Relaxed structures: amorphous As18Se49Te33

A learned potential made each cell by melting and quenching, and DFT then relaxed it at 0 K.

A cell of the glass, with its volume free (As18Se49Te33), relaxed in r2SCAN+rVV10:
100
Lattice="14.681 0 0 0 14.681 0 0 0 14.681" pbc="T T T"
Se 10.466 2.12 0.301
Te 5.795 8.749 0.306
Te 9.015 10.804 0.301
Se 10.587 6.919 0.585
Se 13.695 0.242 0.832
Te 3.677 12.037 0.818
Se 13.882 8.21 1.204
Te 9.29 0.211 1.531
As 6.799 1.124 1.524
Se 2.786 6.751 1.82
Te 8.911 5.531 1.949
Se 1.311 3.19 2.137
As 3.75 14.356 2.161
As 11.951 7.51 2.477
As 4.773 7.778 2.573
Se 9.515 11.832 2.76
Te 12.881 5.03 2.903
Te 13.865 1.572 3.039
As 10.642 3.727 2.979
As 1.501 9.914 3.089
Se 0.832 12.248 3.094
Se 4.537 3.532 3.167
Se 6.025 14.205 3.171
Se 8.217 8.423 3.264
Te 4.12 10.246 3.736
Se 7.698 10.718 3.685
Se 2.499 13.541 4.115
Te 6.929 3.857 4.172
Se 11.881 14.567 4.225
Te 2.455 5.978 4.371
Se 3.991 1.841 4.7
Se 0.218 7.072 4.88
Se 9.619 7.666 5.066
Se 0.538 9.433 5.206
Se 9.932 4.058 5.314
Te 11.471 9.388 5.272
Te 6.758 6.171 5.655
Te 1.712 2.574 5.805
As 13.46 14.631 6.029
Se 7.797 0.799 6.076
Te 4.067 8.939 6.256
Te 10.319 1.691 6.358
Se 6.17 12.164 6.519
Se 13.208 2.281 6.66
As 8.35 13.214 6.742
Se 2.275 0.482 7.212
Se 10.269 10.459 7.266
Te 3.195 4.808 7.419
Te 2.623 10.914 7.503
Se 6.62 4.82 7.848
Se 10.744 6.72 7.823
Se 12.015 13.922 7.864
Se 7.511 8.469 8.11
Te 0.552 4.882 8.281
Te 13.05 11.631 8.462
Te 4.61 12.659 8.528
Se 9.652 2.72 8.63
Se 14.159 8.449 8.65
Se 3.527 7.114 8.812
As 9.794 8.644 8.921
Se 5.375 1.559 8.968
As 2.948 1.793 9.145
Se 8.505 13.865 9.066
As 12.709 6.521 9.2
As 6.679 6.623 9.506
Se 0.49 12.604 9.534
Te 12.071 2.962 9.664
As 1.282 7.067 9.703
Se 9.138 11.837 10.147
Te 14.65 0.828 10.494
Te 6.038 10.739 10.542
Se 8.696 5.922 10.622
Se 2.474 0.225 10.925
Te 11.575 11.828 11.028
Te 0.191 3.536 11.259
Se 11.737 7.038 11.342
As 5.432 1.783 11.354
As 7.826 2.556 11.548
Se 4.643 4.092 11.569
Te 1.276 10.685 11.617
Se 10.964 3.415 11.98
Se 8.662 0.409 12.206
Te 8.147 9.471 12.213
Te 14.093 7.521 12.347
Se 4.594 11.897 12.348
As 10.908 1.15 12.777
Te 7.75 6.763 12.86
Te 4.151 7.697 13.031
Se 2.021 8.928 13.594
Se 7.486 3.629 13.746
Te 14.584 11.805 13.72
Se 14.086 3.326 13.75
Se 10.677 12.346 13.777
Se 5.094 3.888 13.852
Se 5.581 0.311 14.251
As 5.943 12.578 14.261
Se 14.076 6.076 14.426
As 1.64 2.841 14.535
Te 1.371 0.175 14.61
Te 12.391 10.29 14.59

A cell of the glass, with its volume free (As18Se49Te33), relaxed in r2SCAN+rVV10:
100
Lattice="14.8971 0 0 0 14.8971 0 0 0 14.8971" pbc="T T T"
Se 3.119 12.638 0.155
Te 3.438 1.313 0.318
As 9.878 1.616 0.7
Te 5.933 12.44 0.706
Te 0.467 2.691 0.787
Te 8.828 12.503 0.88
Te 3.825 8.968 1.049
As 13.415 9.748 0.963
Se 6.21 9.594 1.355
Se 4.534 4.877 1.531
Se 0.638 10.711 1.474
Se 10.895 3.502 1.783
As 2.392 5.976 1.775
Te 8.297 6.574 1.942
Te 10.873 7.839 2.073
Se 8.104 1.017 2.33
Se 0.868 4.325 2.745
Se 13.867 14.069 2.984
Te 7.146 3.215 3.146
Te 1.438 14.63 3.23
Se 11.043 2.166 3.733
Se 5.133 14.764 3.788
Te 6.925 7.704 3.914
Se 12.366 5.554 4.008
Se 10.528 9.399 4.026
Se 2.897 6.463 4.095
Te 14.025 7.565 4.053
Te 3.25 8.996 4.126
Te 0.567 10.517 4.088
Se 7.98 11.85 4.212
As 13.378 2.197 4.421
Se 13.33 12.244 4.364
Se 3.338 3.113 4.617
Te 5.426 12.553 4.753
Te 9.47 13.775 4.752
Se 8.849 4.302 4.9
Te 1.436 1.562 5.457
As 12.397 8.939 5.549
Se 13.404 4.251 5.739
Se 7.387 5.809 5.806
Se 2.237 12.859 5.963
Se 12.577 0.731 6.208
Te 5.178 2.746 6.357
As 3.629 14.786 6.639
Se 11.486 7.099 6.847
Se 1.212 9.574 6.959
Te 10.643 12.811 7.134
Te 1.62 4.624 7.248
Se 5.595 13.231 7.248
As 11.318 2.421 7.413
As 9.433 9.525 7.535
Te 3.174 11.104 7.641
Te 14.005 10.705 8.062
Se 8.541 11.717 8.077
Te 9.286 0.917 8.225
Se 7.514 8.221 8.17
Te 4.18 4.464 8.351
Te 8.079 3.396 8.677
Se 2.773 0.244 8.86
As 12.32 7.669 9.034
Se 12.81 2.659 9.358
Se 0.433 5.053 9.508
Se 10.783 9.509 9.545
As 4.766 1.4 9.568
Se 13.649 0.518 9.796
Se 11.044 5.754 9.894
Se 2.347 8.666 10.112
Se 5.538 10.548 10.082
Te 0.297 11.87 10.21
Se 6.144 14.416 10.419
As 7.228 8.885 10.471
Te 2.19 6.265 10.926
Se 6.226 6.706 10.864
Se 11.712 12.564 10.861
Se 7.432 3.145 11.13
Te 9.124 12.511 11.238
As 11.894 0.01 11.36
As 9.895 7.208 11.442
As 0.441 9.489 11.351
Se 3.772 1.792 11.735
As 9.509 3.407 12.324
As 4.632 14.442 12.252
Se 11.758 8.334 12.514
Te 5.685 11.284 12.62
Se 13.387 4.913 12.731
As 3.052 11.934 12.803
Se 9.443 5.64 13.253
Te 6.264 6.713 13.405
Se 1.569 10.056 13.397
Se 4 7.934 13.466
Te 9.114 14.006 13.498
Se 13.001 0.076 13.563
Te 0.843 4.504 13.6
Te 14.566 12.995 13.733
Se 12.833 11.118 13.892
As 12.403 6.657 14.152
Se 8.276 2.858 14.317
Te 5.995 0.263 14.432
Se 4.257 3.636 14.419
Se 14.428 7.78 14.819

A cell of the glass, with its volume free (As18Se49Te33), relaxed in r2SCAN+rVV10:
100
Lattice="14.5962 0 0 0 14.5962 0 0 0 14.5962" pbc="T T T"
Te 2.678 6.486 0.406
Se 14.348 9.274 0.619
Te 14.059 6.683 0.734
Se 6.583 5.523 0.813
As 10.207 11.3 0.996
Se 13.348 13.076 1.234
Te 1.044 14.504 1.24
Te 9.217 3.612 1.695
Se 8.67 9.578 1.678
Se 14.044 3.662 1.845
Te 4.091 1.171 1.859
Se 2.65 4.363 1.897
Se 5.265 13.572 2.216
Te 10.605 1.343 2.378
Se 2.323 10.792 2.404
Te 7.93 0.059 2.583
Te 0.053 1.548 3.219
Se 4.854 8.115 3.239
Se 11.417 6.871 3.281
Te 4.736 10.692 3.342
As 4.597 4.473 3.395
Te 8.884 6.852 3.556
Te 1.295 12.59 3.888
Se 0.088 7.189 3.964
Se 12.91 10.248 3.974
Se 8.513 4.377 4.093
Se 4.055 2.273 4.244
Se 9.607 11.282 4.243
Se 12.458 13.709 4.644
As 12.656 8.096 5.039
Te 8.357 13.47 5.009
Se 12.321 4.307 5.123
As 0.128 5.054 5.178
Se 3.358 5.435 5.253
As 3.945 7.798 5.427
As 11.613 11.602 5.539
As 11.024 0.808 5.635
Se 4.627 13.309 6.043
Se 7.444 1.556 6.228
Se 12.98 2.267 6.239
Te 7.063 10.087 6.187
Se 1.635 11.445 6.217
Se 10.093 8.524 6.776
Te 6.144 7.599 6.912
Te 9.771 4.558 7.265
Se 0.518 6.068 7.304
As 5.56 0.542 7.432
Te 5.04 11.387 7.627
Te 14.033 10.676 7.817
Te 1.842 13.827 7.755
Se 10.579 14.269 7.781
Te 4.1 4.01 8.054
Te 11.289 6.689 8.203
As 8.627 1.019 8.325
Te 1.331 3.806 8.376
As 10.09 10.32 8.481
Te 13.7 13.562 8.519
Se 7.045 13.755 8.704
Se 7.724 4.652 8.814
Se 13.4 1.751 9.385
Se 12.119 9.764 9.646
Se 3.901 7.328 9.746
Se 1.205 10.075 9.651
Se 1.926 1.175 9.806
Se 8.568 9.041 9.875
As 10.944 2.711 9.973
Se 4.582 3.551 10.525
As 4.251 1.129 10.556
As 1.374 12.247 10.743
Se 12.124 4.707 10.758
Se 9.676 12.747 10.771
Te 7.661 11.152 11.049
Se 3.838 12.117 11.017
Te 8.472 3.74 11.121
As 2.083 6.837 11.134
Te 10.378 6.608 11.155
Se 7.475 1.381 11.44
As 13.492 0.85 11.634
Te 5.128 8.959 11.677
Se 6.541 6.753 11.918
Se 11.137 1.381 12.007
Te 12.026 12.139 12.111
Se 14.574 2.732 12.739
Se 2.211 8.68 12.771
As 14.37 9.093 12.82
Se 3.714 0.912 12.921
Se 2.841 5.12 12.868
Se 13.796 6.536 12.885
Te 0.445 11.871 13.203
Te 4.53 13.004 13.311
Te 11.08 9.87 13.391
Se 9.921 6.437 13.797
Te 7.975 1.921 14.016
Te 5.74 3.65 13.952
As 7.653 7.234 13.979
As 7.799 10.119 13.961
Se 5.42 10.064 14.215
Se 11.791 13.813 14.275
Te 12.658 3.122 14.404
Se 8.426 12.429 14.452

A cell of the glass, with its volume free (As18Se49Te33), relaxed in r2SCAN+rVV10:
100
Lattice="14.715 0 0 0 14.715 0 0 0 14.715" pbc="T T T"
Se 0.48 0.98 0.367
Te 3.826 2.628 0.378
As 11.609 10.036 0.563
As 8.523 12.968 0.977
Te 8.44 7.03 1.103
Se 11.532 7.547 1.084
Te 7.175 10.73 1.119
As 13.177 0.138 1.43
Se 7.657 1.635 1.384
Te 5.544 6.89 1.524
Se 1.263 9.624 1.483
Te 3.421 12.675 1.79
Te 13.534 4.047 2.216
Se 7.05 14.315 2.393
Se 14.483 13.137 2.54
Se 10.279 12.392 2.584
Te 3.357 1.207 2.758
Te 5.156 4.469 2.776
Se 5.34 11.323 2.877
Se 8.845 5.374 2.974
Se 14.273 6.307 3.113
As 12.112 7.448 3.451
Se 13.103 9.637 3.575
Te 1.999 3.367 3.975
Se 14.278 2.463 4.094
Se 9.552 9.167 4.229
As 8.849 11.52 4.314
As 7.471 6.79 4.435
Te 12.913 13.1 4.559
Te 1.867 11.061 4.661
As 9.656 1.079 4.901
Se 3.346 7.49 5.099
Se 1.275 8.612 5.084
Se 5.768 5.283 5.203
Se 8.261 2.908 5.538
Te 5.945 1.559 5.652
Se 3.412 0.055 5.842
Te 12.805 10.182 6.12
Te 5.383 12.308 6.097
Se 11.592 4.074 6.208
Se 8.458 14.158 6.239
Se 10.025 12.309 6.299
Se 0.575 5.299 6.45
Te 6.297 9.717 6.383
Se 8.743 6.477 6.477
Te 11.678 1.568 6.642
As 9.728 8.687 6.581
Te 14.466 14.071 6.595
Te 2.477 2.313 6.835
Se 12.033 7.859 6.822
Se 1.279 11.972 7.011
Te 4.271 8.196 7.38
As 13.228 4.809 7.889
Se 2.383 4.931 7.856
As 6.189 1.767 8.327
Se 5.941 4.137 8.578
Se 5.086 12.81 8.65
As 2.977 13.985 8.684
Se 13.871 2.764 8.92
Te 0.644 7.995 8.936
Se 3.869 1.613 9.151
Te 9.738 1.679 9.197
Te 11.752 13.393 9.196
As 8.123 4.865 9.328
Se 7.452 7.18 9.315
Se 7.614 11.029 9.713
Te 11.033 7.913 10.073
Te 1.748 10.275 10.082
Te 13.779 11.37 10.104
Te 11.758 3.278 10.411
Te 5.396 9.869 10.44
Te 0.064 13.915 10.576
Te 13.597 6.95 10.752
Se 2.571 13.415 11.07
Se 3.415 5.344 11.261
Se 10.889 12.223 11.25
Se 8.188 1.987 11.413
Se 6.333 7.708 11.377
Te 8.131 12.685 11.562
Se 5.693 13.914 11.601
As 7.686 4.313 11.697
As 1.205 4.589 11.78
Se 1.471 2.161 11.91
Se 9.89 4.834 12.51
Te 9.991 7.447 12.563
As 14.126 1.538 13.011
Se 1.718 8.21 12.961
Te 10.852 0.243 13.102
Se 4.483 5.717 13.396
Se 13.261 9.906 13.464
Se 12.96 3.645 13.611
Se 9.701 10.335 13.922
Se 5.699 14.113 13.927
As 6.19 1.753 14.185
Se 1.079 4.858 14.19
Se 12.423 13.331 14.423
Te 2.71 10.929 14.51
Se 11.156 2.294 14.558
As 2.64 6.635 14.603
As 14.645 8.333 14.627

A cell of the glass, with its volume free (As18Se49Te33), relaxed in r2SCAN+rVV10:
100
Lattice="14.6765 0 0 0 14.6765 0 0 0 14.6765" pbc="T T T"
Se 7.306 1.506 0.007
As 7.4 7.93 0.067
Te 1.988 9.732 0.084
Se 9.091 9.68 0.101
Te 5.561 11.325 0.053
Se 5.24 4.946 0.21
Te 9.254 6.13 0.392
Te 3.665 6.993 0.353
Te 4.764 1.265 0.608
Se 12.715 8.765 0.688
As 14.387 0.996 0.931
Se 1.561 2.532 0.949
As 10.897 3.31 1.163
As 11.258 14.341 1.249
Se 9.053 13.453 1.744
Se 6.699 5.28 2.055
Se 14.119 11.746 2.208
Se 12.99 3.212 2.295
Te 1.191 5.911 2.336
As 1.479 12.984 2.363
Se 9.623 2.184 2.935
Se 0.648 0.477 3.105
Se 6.188 9.014 3.261
Te 6.402 3.084 3.396
Te 12.976 5.869 3.463
Te 3.321 7.14 3.642
Te 3.85 10.304 3.953
As 7.465 10.924 3.989
Se 5.284 12.554 4.011
Se 4.009 3.502 4.13
Se 9.525 9.228 4.136
Te 11.273 11.06 4.073
Se 10.365 5.507 4.197
Se 13.268 8.475 4.166
Te 9.747 13.388 4.2
As 10.904 3.176 4.721
Te 1.471 12.071 4.899
Se 13.021 0.113 5.309
Se 0.483 3.071 5.398
Se 2.796 14.133 5.719
Se 6.652 5.407 5.969
Se 8.997 2.451 6.111
Se 2.968 6.558 6.148
As 4.363 4.599 6.313
Se 7.4 11.016 6.431
As 5.352 12.407 6.462
Te 10.029 7.759 6.595
Te 6.606 7.88 6.59
Te 12.712 8.647 6.612
As 14.636 4.982 6.829
Te 5.07 1.531 6.908
As 14.117 1.545 6.932
Se 6.772 14.306 6.896
Se 11.568 13.98 7.004
Se 12.251 4.739 7.545
Te 1.466 0.159 8.012
Te 10.106 1.215 8.07
As 1.127 11.881 8.15
Se 1.495 9.276 8.472
Se 10.045 9.489 8.49
Te 1.271 4.015 8.875
Se 6.579 7.794 9.168
Te 4.345 10.219 9.221
Se 4.58 1.858 9.399
Te 12.071 3.118 9.508
Te 8.237 3.724 9.548
Se 13.827 11.866 9.483
Se 2.979 12.442 9.585
Te 13.247 7.056 9.654
Se 6.594 11.533 9.745
Te 5.545 4.199 9.818
Te 10.291 12.522 9.856
As 8.604 8.738 10.356
Se 0.468 0.692 10.593
As 5.628 13.432 10.849
As 1.536 9.343 10.861
Se 11.439 14.554 10.873
Te 14.104 4.734 10.979
Se 9.592 6.618 10.967
Te 2.823 7.071 11.213
As 13.762 13.598 11.21
Se 13.897 8.715 11.449
Se 7.718 14.406 11.481
Se 10.515 10.839 11.715
Se 8.902 3.132 11.981
As 6.887 1.882 12.363
Se 3.094 3.479 12.374
Se 6.746 7.477 12.448
Te 3.588 0.961 12.836
Se 4.344 12.503 12.812
Te 4.49 8.777 12.87
Te 11.027 7.302 13.167
Te 8.239 11.448 13.187
Se 12.372 5.181 13.323
Se 1.119 3.824 13.711
Se 11.684 12.708 14.214
Se 0.766 13.825 14.239
Se 10.884 1.443 14.305
As 13.936 11.935 14.464
Te 0.128 7.729 14.629

A cell of the glass, with its volume free (As18Se49Te33), relaxed in r2SCAN+rVV10:
100
Lattice="14.7648 0 0 0 14.7648 0 0 0 14.7648" pbc="T T T"
Se 13.76 2.207 0.112
Se 6.528 8.322 0.098
Te 0.089 12.593 0.127
Se 4.117 2.189 0.308
Te 3.163 4.568 0.337
Se 3.968 13.74 0.831
As 2.373 0.775 1.081
Se 2.61 7.591 1.165
Te 13.281 10.792 1.397
Se 6.238 4.873 1.568
Se 11.902 14.68 1.702
Te 12.195 6.445 1.921
As 4.417 10.255 1.944
Se 9.75 3.464 2.151
Se 6.312 11.713 2.314
Se 6.698 0.782 2.375
Te 11.244 12.426 2.683
Te 0.684 7.932 2.814
Te 8.239 5.71 2.934
Te 2.336 11.622 2.915
As 5.154 13.773 2.954
Se 13.144 4.506 3.302
Te 13.395 1.014 3.529
Se 2.34 0.844 3.553
Se 2.186 4.794 3.644
Se 12.301 8.35 3.654
Se 6.592 7.813 3.828
Te 3.751 2.867 4.175
As 10.931 3.962 4.163
As 7.907 1.08 4.439
Se 1.797 9.606 4.407
Se 8.615 13.533 4.503
Se 9.278 10.227 4.747
As 10.138 7.989 4.757
Se 11.488 1.764 5.037
Te 13.33 13.046 5.045
Se 5.823 4.676 5.627
Te 0.817 5.215 5.816
Se 12.843 10.591 5.85
Se 6.123 0.915 6.067
Te 6.216 7.107 6.222
Te 0.649 2.206 6.32
Se 6.408 10.755 6.445
Se 3.574 7.72 6.764
Te 0.756 13.892 6.822
As 10.595 10.668 6.86
Te 9.715 13.527 6.898
Se 9.113 3.218 7.039
Se 10.902 8.058 7.027
Se 4.149 11.214 7.005
Se 2.714 5.738 7.548
Te 6.705 3.051 7.63
Se 1.072 10.464 7.846
Te 14.023 8.615 8.024
Se 12.113 4.801 8.121
Te 7.881 11.903 8.324
Se 3.617 2.385 8.382
As 12.157 2.384 8.383
Se 14.574 2.66 8.655
Te 9.76 5.647 8.837
As 3.747 9.944 9.034
Se 5.894 5.558 9.112
Se 14.563 13.708 9.184
Se 6.153 9.532 9.443
Te 11.659 11.041 9.757
Se 5.134 14.059 9.802
Se 0.239 7.106 9.88
Se 10.22 13.1 9.883
As 0.701 11.553 9.983
As 3.184 0.736 10.068
Te 7.185 0.799 10.067
Se 9.778 9.294 10.332
Se 3.028 11.919 10.46
As 4.257 2.94 10.633
As 11.138 7.343 10.6
Se 11.768 2.159 10.731
Se 8.956 4.135 10.817
Se 2.45 4.576 10.907
As 7.301 6.062 10.945
Te 12.943 4.313 11.552
Se 5.709 8.693 11.639
As 14.58 8.662 11.685
Se 2.127 8.472 12.3
Se 6.497 1.092 12.557
Te 13.45 13.422 12.611
Se 5.993 5.134 12.742
Te 0.028 1.099 12.833
Te 10.072 6.574 12.885
As 7.617 9.42 12.942
Te 6.868 11.956 12.906
Te 1.238 4.203 13.099
Te 10.235 0.076 13.358
Te 8.467 2.278 13.572
Se 13.79 7.463 13.663
Te 11.86 3.952 14.065
Te 11.58 8.682 14.057
Se 3.932 10.631 14.341
As 1.865 9.431 14.497
As 7.361 6.023 14.561
Te 8.786 12.91 14.651
